Relaxed structures from a DFT study of Mn on Cu's site at the extrinsic stacking fault on (111) in Cu (Fm-3m)

They can include metastable forms and reference structures, such as a clean host or a free molecule. Learned potentials proposed many of the starting structures, and made any amorphous part.

A guest at one site (Cu155Mn, net moment 4.2 μB), relaxed in r2SCAN:
156
Lattice="7.5852 -4.3793 0 0 8.7586 0 0 0 26.8477" pbc="T T T"
Cu 5.057 -2.92 2.059
Cu 7.559 -2.92 2.059
Cu 3.806 -0.752 2.059
Cu 6.321 -0.73 2.059
Mn 2.528 1.46 2.059
Cu 5.083 1.46 2.059
Cu 6.321 3.649 2.059
Cu 1.251 3.672 2.059
Cu 3.806 3.672 2.059
Cu 0 5.839 2.059
Cu 2.528 5.839 2.059
Cu 1.251 8.006 2.059
Cu 2.528 -1.452 4.126
Cu 5.064 -1.463 4.13
Cu 6.328 0.725 4.13
Cu 0.007 2.916 4.126
Cu 5.05 2.916 4.126
Cu 7.577 2.916 4.13
Cu 1.265 5.117 4.13
Cu 3.791 5.117 4.13
Cu 6.314 5.104 4.13
Cu 1.249 0.721 4.153
Cu 3.807 0.721 4.153
Cu 2.528 2.937 4.153
Cu 3.793 -2.186 6.193
Cu 6.324 -2.192 6.193
Cu 2.528 0 6.203
Cu 5.065 -0.005 6.204
Cu 1.264 2.19 6.203
Cu 3.793 2.19 6.203
Cu 6.318 2.187 6.193
Cu 0.003 4.378 6.193
Cu 2.528 4.389 6.204
Cu 5.053 4.378 6.193
Cu 7.577 4.374 6.204
Cu 1.264 6.573 6.193
Cu 5.057 -2.92 8.256
Cu 1.263 -0.73 8.258
Cu 3.794 -0.73 8.258
Cu 6.325 -0.732 8.26
Cu -0.001 1.459 8.258
Cu 2.528 1.46 8.263
Cu 5.057 1.459 8.258
Cu 6.317 3.647 8.26
Cu 1.265 3.65 8.258
Cu 3.792 3.65 8.258
Cu 0 5.839 8.256
Cu 2.528 5.844 8.26
Cu 6.321 -3.65 10.325
Cu 2.528 -1.458 10.326
Cu 5.057 -1.46 10.325
Cu 1.264 0.73 10.326
Cu 3.793 0.73 10.326
Cu 6.321 0.73 10.325
Cu 0.002 2.919 10.326
Cu 2.528 2.92 10.326
Cu 5.055 2.919 10.326
Cu 1.264 5.11 10.325
Cu 3.792 5.11 10.325
Cu 0 7.299 10.325
Cu 5.057 -2.92 12.389
Cu 1.264 -0.73 12.391
Cu 3.793 -0.73 12.391
Cu 6.321 -0.73 12.39
Cu 0 1.459 12.391
Cu 2.528 1.46 12.39
Cu 5.057 1.459 12.391
Cu 1.264 3.65 12.391
Cu 3.792 3.65 12.391
Cu 6.32 3.649 12.39
Cu 0 5.839 12.389
Cu 2.528 5.84 12.39
Cu 3.793 -2.19 14.455
Cu 6.321 -2.19 14.455
Cu 0 0 14.455
Cu 2.528 0 14.455
Cu 5.057 0 14.455
Cu 1.264 2.19 14.455
Cu 3.793 2.19 14.455
Cu 6.321 2.189 14.455
Cu 0 4.38 14.455
Cu 2.528 4.379 14.455
Cu 5.057 4.38 14.455
Cu 1.264 6.569 14.455
Cu 5.057 -2.92 16.523
Cu 1.264 -0.73 16.522
Cu 3.793 -0.73 16.522
Cu 6.321 -0.73 16.521
Cu 0 1.46 16.522
Cu 2.528 1.46 16.521
Cu 5.057 1.46 16.522
Cu 1.264 3.649 16.522
Cu 3.792 3.649 16.522
Cu 6.321 3.649 16.521
Cu 0 5.839 16.523
Cu 2.528 5.839 16.521
Cu 6.321 -3.65 18.583
Cu 2.528 -1.46 18.582
Cu 5.057 -1.46 18.583
Cu 1.265 0.73 18.581
Cu 3.792 0.73 18.581
Cu 6.321 0.73 18.583
Cu 0 2.92 18.582
Cu 2.528 2.919 18.581
Cu 5.057 2.92 18.582
Cu 1.264 5.109 18.583
Cu 3.792 5.109 18.583
Cu 0 7.299 18.583
Cu 3.793 -2.19 20.645
Cu 6.321 -2.189 20.645
Cu 0.001 0.001 20.643
Cu 2.528 -0.001 20.643
Cu 5.055 0.001 20.643
Cu 1.264 2.19 20.643
Cu 3.793 2.19 20.643
Cu 6.321 2.19 20.645
Cu 0 4.379 20.645
Cu 2.528 4.378 20.643
Cu 5.057 4.379 20.645
Cu 1.264 6.569 20.645
Cu 5.057 -2.92 22.708
Cu 1.265 -0.731 22.705
Cu 3.792 -0.731 22.705
Cu 6.317 -0.728 22.704
Cu 0 1.461 22.705
Cu 2.528 1.46 22.701
Cu 5.057 1.461 22.705
Cu 1.263 3.649 22.705
Cu 3.794 3.649 22.705
Cu 6.325 3.652 22.704
Cu 0 5.839 22.708
Cu 2.528 5.834 22.704
Cu 6.324 -3.647 24.772
Cu 5.053 -1.458 24.772
Cu 7.577 -1.455 24.761
Cu 1.264 0.73 24.763
Cu 3.793 0.73 24.763
Cu 6.318 0.732 24.772
Cu 2.528 2.919 24.763
Cu 5.065 2.924 24.761
Cu 1.264 5.105 24.772
Cu 3.793 5.105 24.772
Cu 0.004 7.3 24.772
Cu 2.528 7.289 24.761
Cu 6.314 -2.185 26.835
Cu 0.007 0.004 26.84
Cu 2.528 -0.017 26.812
Cu 5.05 0.004 26.84
Cu 7.578 0.003 26.835
Cu 1.249 2.198 26.812
Cu 3.807 2.198 26.812
Cu 6.328 2.195 26.835
Cu 2.528 4.372 26.84
Cu 5.064 4.382 26.835
Cu 1.265 6.561 26.835
Cu 3.791 6.561 26.835

A guest at one site (Cu155Mn, net moment 4.2 μB), relaxed in r2SCAN:
156
Lattice="7.5852 -4.3793 0 0 8.7586 0 0 0 26.8477" pbc="T T T"
Cu 5.057 -2.92 2.056
Cu 1.264 -0.73 2.055
Cu 3.793 -0.73 2.055
Cu 6.321 -0.73 2.056
Cu 0 1.46 2.055
Cu 2.528 1.46 2.056
Cu 5.057 1.46 2.055
Cu 1.265 3.649 2.055
Cu 3.792 3.649 2.055
Cu 6.321 3.649 2.056
Cu 0 5.839 2.056
Cu 2.528 5.839 2.056
Cu 6.322 -3.649 4.117
Cu 2.528 -1.46 4.117
Cu 5.056 -1.459 4.117
Cu 1.264 0.73 4.118
Cu 3.793 0.73 4.118
Cu 6.32 0.73 4.117
Cu 0 2.919 4.117
Cu 2.528 2.92 4.118
Cu 5.057 2.919 4.117
Cu 1.264 5.108 4.117
Cu 3.793 5.108 4.117
Cu 0.001 7.299 4.117
Cu 6.319 -2.188 6.179
Cu 0.001 0 6.179
Cu 2.528 0 6.179
Cu 5.056 0 6.179
Cu 7.583 0.001 6.179
Cu 1.264 2.19 6.179
Cu 3.793 2.19 6.179
Cu 6.323 2.191 6.179
Cu 2.528 4.378 6.179
Cu 5.059 4.38 6.179
Cu 1.265 6.567 6.179
Cu 3.792 6.567 6.179
Cu 5.057 -2.92 8.242
Cu 7.581 -2.917 8.237
Cu 3.793 -0.735 8.237
Cu 6.32 -0.729 8.244
Cu 2.528 1.46 8.239
Cu 5.061 1.462 8.237
Cu 1.26 3.652 8.237
Cu 3.797 3.652 8.237
Cu 6.322 3.65 8.244
Cu 0 5.839 8.242
Cu 2.528 5.838 8.244
Cu 1.264 8.024 8.237
Cu 2.528 -1.452 10.315
Cu 5.064 -1.463 10.313
Cu 1.248 0.721 10.291
Cu 3.809 0.721 10.291
Cu 6.328 0.726 10.313
Cu 0.007 2.916 10.315
Cu 2.528 2.938 10.291
Cu 5.05 2.916 10.315
Cu 7.578 2.916 10.313
Cu 1.265 5.117 10.313
Cu 3.792 5.117 10.313
Cu 6.314 5.105 10.313
Cu 5.057 -2.92 12.387
Cu 7.559 -2.92 12.387
Cu 3.806 -0.753 12.387
Cu 6.321 -0.73 12.387
Mn 2.528 1.46 12.387
Cu 5.083 1.46 12.387
Cu 6.321 3.649 12.387
Cu 1.251 3.672 12.387
Cu 3.806 3.672 12.387
Cu 0 5.839 12.387
Cu 2.528 5.839 12.387
Cu 1.251 8.006 12.387
Cu 6.314 -2.185 14.46
Cu 0.007 0.004 14.458
Cu 2.528 -0.019 14.482
Cu 5.05 0.004 14.458
Cu 7.578 0.004 14.46
Cu 1.248 2.199 14.482
Cu 3.809 2.199 14.482
Cu 6.328 2.194 14.46
Cu 2.528 4.371 14.458
Cu 5.064 4.383 14.46
Cu 1.265 6.561 14.46
Cu 3.792 6.561 14.46
Cu 5.057 -2.92 16.531
Cu 7.581 -2.922 16.537
Cu 3.797 -0.733 16.537
Cu 6.322 -0.731 16.529
Cu 2.528 1.46 16.534
Cu 5.061 1.458 16.537
Cu 6.32 3.649 16.529
Cu 1.264 3.654 16.537
Cu 3.793 3.654 16.537
Cu 0 5.839 16.531
Cu 2.528 5.84 16.529
Cu 1.26 8.026 16.537
Cu 2.528 -1.459 18.594
Cu 5.059 -1.46 18.594
Cu 1.264 0.73 18.594
Cu 3.793 0.73 18.594
Cu 6.323 0.728 18.594
Cu 0.001 2.919 18.594
Cu 2.528 2.92 18.594
Cu 5.056 2.919 18.594
Cu 7.583 2.919 18.594
Cu 1.265 5.111 18.594
Cu 3.792 5.111 18.594
Cu 6.319 5.108 18.594
Cu 3.793 -2.189 20.656
Cu 6.322 -2.19 20.656
Cu 0 0 20.656
Cu 2.528 0 20.655
Cu 5.057 0 20.656
Cu 1.264 2.19 20.655
Cu 3.793 2.19 20.655
Cu 6.32 2.189 20.656
Cu 0.001 4.379 20.656
Cu 2.528 4.379 20.656
Cu 5.056 4.379 20.656
Cu 1.264 6.57 20.656
Cu 5.057 -2.92 22.717
Cu 1.265 -0.73 22.718
Cu 3.792 -0.73 22.718
Cu 6.321 -0.73 22.717
Cu 0 1.46 22.718
Cu 2.528 1.46 22.717
Cu 5.057 1.46 22.718
Cu 1.264 3.649 22.718
Cu 3.793 3.649 22.718
Cu 6.321 3.65 22.717
Cu 0 5.839 22.717
Cu 2.528 5.839 22.717
Cu 6.321 -3.649 24.779
Cu 2.528 -1.46 24.78
Cu 5.057 -1.46 24.779
Cu 1.264 0.73 24.779
Cu 3.792 0.73 24.779
Cu 6.321 0.73 24.779
Cu 0 2.919 24.78
Cu 2.528 2.919 24.779
Cu 5.057 2.919 24.78
Cu 1.264 5.109 24.779
Cu 3.793 5.109 24.779
Cu 0 7.299 24.779
Cu 3.793 -2.19 26.842
Cu 6.321 -2.19 26.842
Cu 0 0 26.841
Cu 2.528 0 26.841
Cu 5.057 0 26.841
Cu 1.264 2.19 26.841
Cu 3.792 2.19 26.841
Cu 6.321 2.189 26.842
Cu 0 4.38 26.842
Cu 2.528 4.379 26.841
Cu 5.057 4.38 26.842
Cu 1.264 6.569 26.842

A guest at one site (Cu155Mn, net moment 4.2 μB), relaxed in r2SCAN:
156
Lattice="7.5852 -4.3793 0 0 8.7586 0 0 0 26.8477" pbc="T T T"
Cu 5.056 -2.919 2.054
Cu 7.584 -2.919 2.052
Cu 3.791 -0.729 2.052
Cu 6.321 -0.73 2.054
Cu 2.529 1.46 2.052
Cu 5.057 1.46 2.054
Cu 1.264 3.648 2.052
Cu 3.793 3.65 2.054
Cu 6.322 3.65 2.052
Cu 0 5.839 2.054
Cu 2.528 5.839 2.054
Cu 1.264 8.028 2.052
Cu 6.32 -3.648 4.114
Cu 5.053 -1.458 4.113
Cu 7.584 -1.46 4.114
Cu 1.264 0.73 4.11
Cu 3.793 0.731 4.114
Cu 6.321 0.73 4.118
Cu 2.529 2.92 4.114
Cu 5.06 2.922 4.113
Cu 1.264 5.105 4.113
Cu 3.793 5.109 4.118
Cu 0.001 7.298 4.114
Cu 2.528 7.298 4.114
Cu 3.789 -2.188 6.182
Cu 6.313 -2.185 6.17
Cu 0 0 6.171
Cu 2.528 0 6.171
Cu 5.053 0.003 6.182
Cu 1.264 2.19 6.171
Cu 3.801 2.195 6.17
Cu 6.325 2.191 6.182
Cu 0 4.375 6.182
Cu 2.529 4.375 6.182
Cu 5.06 4.382 6.182
Cu 1.264 6.559 6.17
Cu 5.049 -2.913 8.242
Cu 7.57 -2.911 8.219
Cu 6.311 -0.727 8.242
Cu 2.543 1.468 8.219
Cu 5.064 1.466 8.242
Cu 3.802 3.653 8.242
Cu 0.002 5.829 8.242
Cu 2.526 5.829 8.242
Cu 1.264 8.012 8.219
Cu 3.783 -0.724 8.25
Cu 1.264 3.638 8.25
Cu 6.33 3.655 8.25
Cu 5.052 -1.457 10.319
Cu 7.565 -1.44 10.319
Mn 1.264 0.73 10.318
Cu 3.82 0.737 10.319
Cu 6.321 0.73 10.319
Cu 2.548 2.94 10.319
Cu 5.061 2.922 10.319
Cu 7.578 2.892 10.319
Cu 1.264 5.104 10.319
Cu 3.793 5.109 10.319
Cu 6.294 5.116 10.319
Cu 2.536 7.272 10.319
Cu 5.049 -2.913 12.394
Cu 7.57 -2.911 12.417
Cu 3.783 -0.724 12.387
Cu 6.311 -0.727 12.394
Cu 2.543 1.468 12.417
Cu 5.065 1.467 12.394
Cu 1.264 3.638 12.387
Cu 3.802 3.653 12.394
Cu 6.331 3.655 12.387
Cu 0.002 5.829 12.394
Cu 2.526 5.829 12.394
Cu 1.264 8.012 12.417
Cu 3.789 -2.188 14.46
Cu 6.313 -2.185 14.471
Cu 0 0 14.47
Cu 2.528 0 14.47
Cu 5.054 0.003 14.46
Cu 1.264 2.189 14.47
Cu 3.801 2.194 14.471
Cu 6.325 2.191 14.46
Cu -0.001 4.375 14.46
Cu 2.529 4.375 14.46
Cu 5.06 4.382 14.46
Cu 1.264 6.559 14.471
Cu 7.584 -2.919 16.533
Cu 3.793 -0.73 16.531
Cu 6.321 -0.728 16.532
Cu 2.529 1.46 16.533
Cu 5.059 1.459 16.532
Cu 7.584 1.459 16.532
Cu 6.32 3.649 16.531
Cu 1.264 3.65 16.531
Cu 3.793 3.651 16.532
Cu 2.53 5.838 16.532
Cu 5.055 5.838 16.532
Cu 1.264 8.027 16.533
Cu 6.321 -3.65 18.592
Cu 2.529 -1.46 18.592
Cu 5.057 -1.46 18.591
Cu 1.264 0.73 18.591
Cu 3.793 0.73 18.592
Cu 6.321 0.73 18.594
Cu 0 2.92 18.592
Cu 2.528 2.92 18.592
Cu 5.056 2.919 18.591
Cu 1.264 5.11 18.591
Cu 3.793 5.109 18.594
Cu 0 7.299 18.592
Cu 3.793 -2.189 20.654
Cu 6.321 -2.19 20.654
Cu 0 0 20.654
Cu 2.528 0 20.654
Cu 5.057 0 20.654
Cu 1.264 2.189 20.654
Cu 3.793 2.19 20.654
Cu 6.321 2.19 20.654
Cu 0 4.38 20.654
Cu 2.528 4.38 20.654
Cu 5.057 4.379 20.654
Cu 1.264 6.569 20.654
Cu 5.057 -2.92 22.715
Cu 1.264 -0.73 22.715
Cu 3.792 -0.73 22.715
Cu 6.321 -0.73 22.715
Cu 0 1.46 22.715
Cu 2.528 1.46 22.715
Cu 5.057 1.459 22.715
Cu 1.264 3.649 22.715
Cu 3.792 3.65 22.715
Cu 6.321 3.65 22.715
Cu 0 5.839 22.715
Cu 2.529 5.839 22.715
Cu 6.321 -3.649 24.777
Cu 2.528 -1.46 24.777
Cu 5.057 -1.46 24.776
Cu 1.264 0.73 24.777
Cu 3.793 0.73 24.777
Cu 6.321 0.73 24.778
Cu 0 2.92 24.777
Cu 2.528 2.92 24.777
Cu 5.057 2.92 24.776
Cu 1.264 5.109 24.776
Cu 3.793 5.109 24.778
Cu 0 7.299 24.777
Cu 3.793 -2.189 26.839
Cu 6.321 -2.189 26.838
Cu 0 0 26.838
Cu 2.528 0 26.838
Cu 5.057 0 26.839
Cu 1.264 2.19 26.838
Cu 3.793 2.19 26.838
Cu 6.321 2.19 26.839
Cu 0 4.379 26.839
Cu 2.528 4.379 26.839
Cu 5.057 4.379 26.839
Cu 1.264 6.568 26.838

A guest at one site (Cu155Mn, net moment 4.2 μB), relaxed in r2SCAN:
156
Lattice="7.5852 -4.3793 0 0 8.7586 0 0 0 26.8477" pbc="T T T"
Cu 6.317 -0.728 2.049
Cu 2.528 1.46 2.046
Cu 6.325 3.652 2.049
Cu 2.528 5.835 2.049
Cu 5.057 -2.92 2.054
Cu 1.265 -0.731 2.051
Cu 3.792 -0.731 2.051
Cu 0 1.461 2.051
Cu 5.057 1.461 2.051
Cu 1.263 3.649 2.051
Cu 3.794 3.649 2.051
Cu 0 5.839 2.054
Cu 6.324 -3.647 4.117
Cu 5.053 -1.458 4.117
Cu 7.577 -1.455 4.106
Cu 1.264 0.73 4.108
Cu 3.792 0.73 4.108
Cu 6.318 0.732 4.117
Cu 2.528 2.919 4.108
Cu 5.065 2.924 4.106
Cu 1.264 5.106 4.117
Cu 3.793 5.106 4.117
Cu 0.003 7.3 4.117
Cu 2.528 7.289 4.106
Cu 6.314 -2.184 6.18
Cu 0.007 0.004 6.184
Cu 2.528 -0.017 6.158
Cu 5.05 0.004 6.184
Cu 7.577 0.003 6.18
Cu 1.25 2.198 6.158
Cu 3.807 2.198 6.158
Cu 6.328 2.195 6.18
Cu 2.528 4.372 6.184
Cu 5.065 4.382 6.18
Cu 1.265 6.561 6.18
Cu 3.791 6.561 6.18
Cu 5.057 -2.92 8.25
Cu 7.559 -2.919 8.25
Cu 3.805 -0.753 8.25
Cu 5.083 1.46 8.25
Cu 1.251 3.672 8.25
Cu 3.806 3.672 8.25
Cu 0 5.839 8.25
Cu 1.251 8.006 8.25
Cu 6.321 -0.73 8.25
Mn 2.528 1.46 8.255
Cu 6.321 3.65 8.25
Cu 2.528 5.839 8.25
Cu 2.528 -1.452 10.324
Cu 5.063 -1.463 10.326
Cu 1.248 0.72 10.348
Cu 3.809 0.72 10.348
Cu 6.328 0.726 10.326
Cu 0.007 2.916 10.324
Cu 2.528 2.939 10.348
Cu 5.05 2.916 10.324
Cu 7.578 2.916 10.326
Cu 1.264 5.117 10.326
Cu 3.792 5.117 10.326
Cu 6.314 5.105 10.326
Cu 5.057 -2.92 12.394
Cu 7.58 -2.917 12.401
Cu 3.793 -0.735 12.401
Cu 6.32 -0.729 12.392
Cu 2.528 1.46 12.398
Cu 5.062 1.462 12.401
Cu 1.26 3.652 12.401
Cu 3.797 3.652 12.401
Cu 6.322 3.65 12.392
Cu 0 5.839 12.394
Cu 2.528 5.837 12.392
Cu 1.264 8.024 12.401
Cu 6.319 -2.188 14.463
Cu 0.001 0.001 14.462
Cu 2.528 0 14.462
Cu 5.056 0.001 14.462
Cu 7.583 0.001 14.463
Cu 1.264 2.19 14.462
Cu 3.793 2.19 14.462
Cu 6.323 2.191 14.463
Cu 2.528 4.378 14.462
Cu 5.059 4.38 14.463
Cu 1.265 6.567 14.463
Cu 3.792 6.567 14.463
Cu 5.057 -2.92 16.53
Cu 1.264 -0.73 16.529
Cu 3.792 -0.73 16.529
Cu 6.32 -0.73 16.529
Cu 0 1.46 16.529
Cu 2.528 1.46 16.528
Cu 5.057 1.46 16.529
Cu 1.264 3.649 16.529
Cu 3.793 3.649 16.529
Cu 6.321 3.65 16.529
Cu 0 5.839 16.53
Cu 2.528 5.838 16.529
Cu 6.321 -3.65 18.59
Cu 2.528 -1.46 18.59
Cu 5.057 -1.46 18.59
Cu 1.264 0.73 18.589
Cu 3.793 0.73 18.589
Cu 6.321 0.73 18.59
Cu 0 2.92 18.59
Cu 2.528 2.919 18.589
Cu 5.057 2.92 18.59
Cu 1.264 5.109 18.59
Cu 3.792 5.109 18.59
Cu 0 7.299 18.59
Cu 3.793 -2.19 20.652
Cu 6.321 -2.19 20.652
Cu 0 0 20.651
Cu 2.528 0 20.651
Cu 5.057 0 20.651
Cu 1.264 2.19 20.651
Cu 3.793 2.19 20.651
Cu 6.321 2.189 20.652
Cu 0 4.38 20.652
Cu 2.528 4.379 20.651
Cu 5.057 4.38 20.652
Cu 1.264 6.569 20.652
Cu 5.057 -2.92 22.714
Cu 1.264 -0.73 22.713
Cu 3.793 -0.73 22.713
Cu 6.321 -0.73 22.712
Cu 0 1.46 22.713
Cu 2.528 1.46 22.711
Cu 5.057 1.46 22.713
Cu 1.264 3.649 22.713
Cu 3.792 3.649 22.713
Cu 6.321 3.649 22.712
Cu 0 5.839 22.714
Cu 2.528 5.839 22.712
Cu 6.321 -3.65 24.775
Cu 2.528 -1.46 24.774
Cu 5.057 -1.46 24.775
Cu 1.265 0.73 24.774
Cu 3.792 0.73 24.774
Cu 6.321 0.73 24.775
Cu 0 2.92 24.774
Cu 2.528 2.919 24.774
Cu 5.057 2.92 24.774
Cu 1.264 5.109 24.775
Cu 3.792 5.109 24.775
Cu 0 7.299 24.775
Cu 3.792 -2.19 26.837
Cu 6.321 -2.189 26.837
Cu 0.001 0.001 26.836
Cu 2.528 -0.001 26.835
Cu 5.055 0.001 26.836
Cu 1.264 2.19 26.835
Cu 3.793 2.19 26.835
Cu 6.321 2.19 26.837
Cu 0 4.379 26.837
Cu 2.528 4.378 26.836
Cu 5.057 4.379 26.837
Cu 1.264 6.569 26.837

A guest at one site (Cu155Mn, net moment 4.2 μB), relaxed in r2SCAN:
156
Lattice="7.5852 -4.3793 0 0 8.7586 0 0 0 26.8477" pbc="T T T"
Cu 5.063 -2.923 2.062
Cu 1.279 -0.738 2.089
Cu 3.799 -0.735 2.066
Cu 6.322 -0.722 2.066
Cu 0 1.477 2.089
Cu 2.522 1.456 2.062
Cu 5.049 1.457 2.066
Cu 3.786 3.644 2.066
Cu 6.306 3.641 2.089
Cu 1.263 3.658 2.066
Cu 0 5.847 2.062
Cu 2.536 5.836 2.066
Cu 6.321 -3.649 4.139
Cu 2.537 -1.465 4.14
Cu 5.06 -1.461 4.129
Cu 1.264 0.73 4.139
Cu 3.79 0.728 4.129
Cu 6.32 0.734 4.129
Cu 0 2.929 4.14
Cu 2.525 2.918 4.129
Cu 5.048 2.915 4.14
Cu 1.265 5.113 4.129
Cu 3.796 5.107 4.129
Cu 0 7.299 4.139
Cu 3.797 -2.192 6.197
Cu 6.322 -2.189 6.196
Cu 0 0 6.2
Cu 2.529 -0.001 6.196
Cu 5.057 0 6.193
Cu 1.264 2.191 6.196
Cu 3.789 2.187 6.197
Cu 6.32 2.19 6.196
Cu 0 4.384 6.197
Cu 2.528 4.379 6.193
Cu 5.056 4.378 6.196
Cu 1.265 6.569 6.196
Cu 5.058 -2.92 8.257
Cu 1.265 -0.73 8.257
Cu 3.793 -0.73 8.255
Cu 6.321 -0.729 8.255
Cu 0 1.461 8.257
Cu 2.527 1.459 8.257
Cu 5.056 1.46 8.255
Cu 1.264 3.65 8.255
Cu 3.792 3.649 8.255
Cu 6.32 3.649 8.257
Cu 0 5.841 8.257
Cu 2.529 5.839 8.255
Cu 6.321 -3.65 10.324
Cu 2.529 -1.46 10.323
Cu 5.057 -1.46 10.322
Cu 1.264 0.73 10.324
Cu 3.792 0.73 10.322
Cu 6.321 0.73 10.322
Cu 0 2.92 10.323
Cu 2.529 2.919 10.322
Cu 5.056 2.919 10.323
Cu 1.264 5.109 10.322
Cu 3.793 5.109 10.322
Cu 0 7.299 10.324
Cu 5.057 -2.92 12.388
Cu 1.264 -0.73 12.388
Cu 3.793 -0.73 12.388
Cu 6.321 -0.73 12.388
Cu 0 1.46 12.388
Cu 2.528 1.46 12.388
Cu 5.057 1.459 12.388
Cu 1.265 3.649 12.388
Cu 3.792 3.65 12.388
Cu 6.321 3.649 12.388
Cu 0 5.839 12.388
Cu 2.528 5.839 12.388
Cu 3.793 -2.19 14.452
Cu 6.321 -2.19 14.453
Cu 0 0 14.452
Cu 2.528 0 14.453
Cu 5.057 0 14.454
Cu 1.264 2.19 14.453
Cu 3.793 2.19 14.452
Cu 6.321 2.19 14.453
Cu 0 4.379 14.452
Cu 2.528 4.379 14.454
Cu 5.057 4.379 14.453
Cu 1.264 6.569 14.453
Cu 5.056 -2.919 16.519
Cu 1.264 -0.73 16.519
Cu 3.793 -0.73 16.52
Cu 6.321 -0.73 16.52
Cu 0 1.459 16.519
Cu 2.529 1.46 16.519
Cu 5.057 1.46 16.52
Cu 1.264 3.649 16.52
Cu 3.793 3.649 16.52
Cu 6.321 3.65 16.519
Cu 0 5.839 16.519
Cu 2.529 5.839 16.52
Cu 6.32 -3.649 18.579
Cu 2.527 -1.459 18.579
Cu 5.056 -1.46 18.581
Cu 1.265 0.73 18.579
Cu 3.793 0.73 18.581
Cu 6.321 0.73 18.581
Cu 0 2.918 18.579
Cu 2.529 2.92 18.581
Cu 5.058 2.92 18.579
Cu 1.264 5.109 18.581
Cu 3.792 5.109 18.581
Cu 0 7.298 18.579
Cu 3.789 -2.187 20.64
Cu 6.32 -2.19 20.642
Cu 0 0 20.637
Cu 2.529 0.001 20.642
Cu 5.057 0 20.645
Cu 1.265 2.19 20.642
Cu 3.797 2.192 20.64
Cu 6.322 2.189 20.642
Cu 0 4.375 20.64
Cu 2.528 4.379 20.645
Cu 5.056 4.38 20.642
Cu 1.264 6.568 20.642
Cu 5.048 -2.915 22.697
Cu 1.264 -0.73 22.698
Cu 3.79 -0.727 22.708
Cu 6.32 -0.734 22.708
Cu 0 1.46 22.698
Cu 2.537 1.465 22.697
Cu 5.06 1.461 22.708
Cu 1.265 3.646 22.708
Cu 6.321 3.649 22.698
Cu 3.796 3.652 22.708
Cu 0 5.829 22.697
Cu 2.525 5.84 22.708
Cu 6.306 -3.641 24.748
Cu 1.279 0.738 24.748
Cu 0 7.282 24.748
Cu 2.522 -1.456 24.775
Cu 5.049 -1.457 24.771
Cu 3.799 0.735 24.771
Cu 6.322 0.722 24.771
Cu 0 2.912 24.775
Cu 2.536 2.923 24.771
Cu 5.063 2.923 24.775
Cu 1.263 5.101 24.771
Cu 3.786 5.114 24.771
Cu 3.793 -2.19 26.842
Cu 6.308 -2.167 26.842
Mn 0 0 26.842
Cu 2.554 0 26.842
Cu 5.057 0 26.842
Cu 1.277 2.212 26.842
Cu 3.793 2.19 26.842
Cu 6.308 2.167 26.842
Cu 0 4.379 26.842
Cu 2.528 4.379 26.842
Cu 5.031 4.379 26.842
Cu 1.277 6.546 26.842
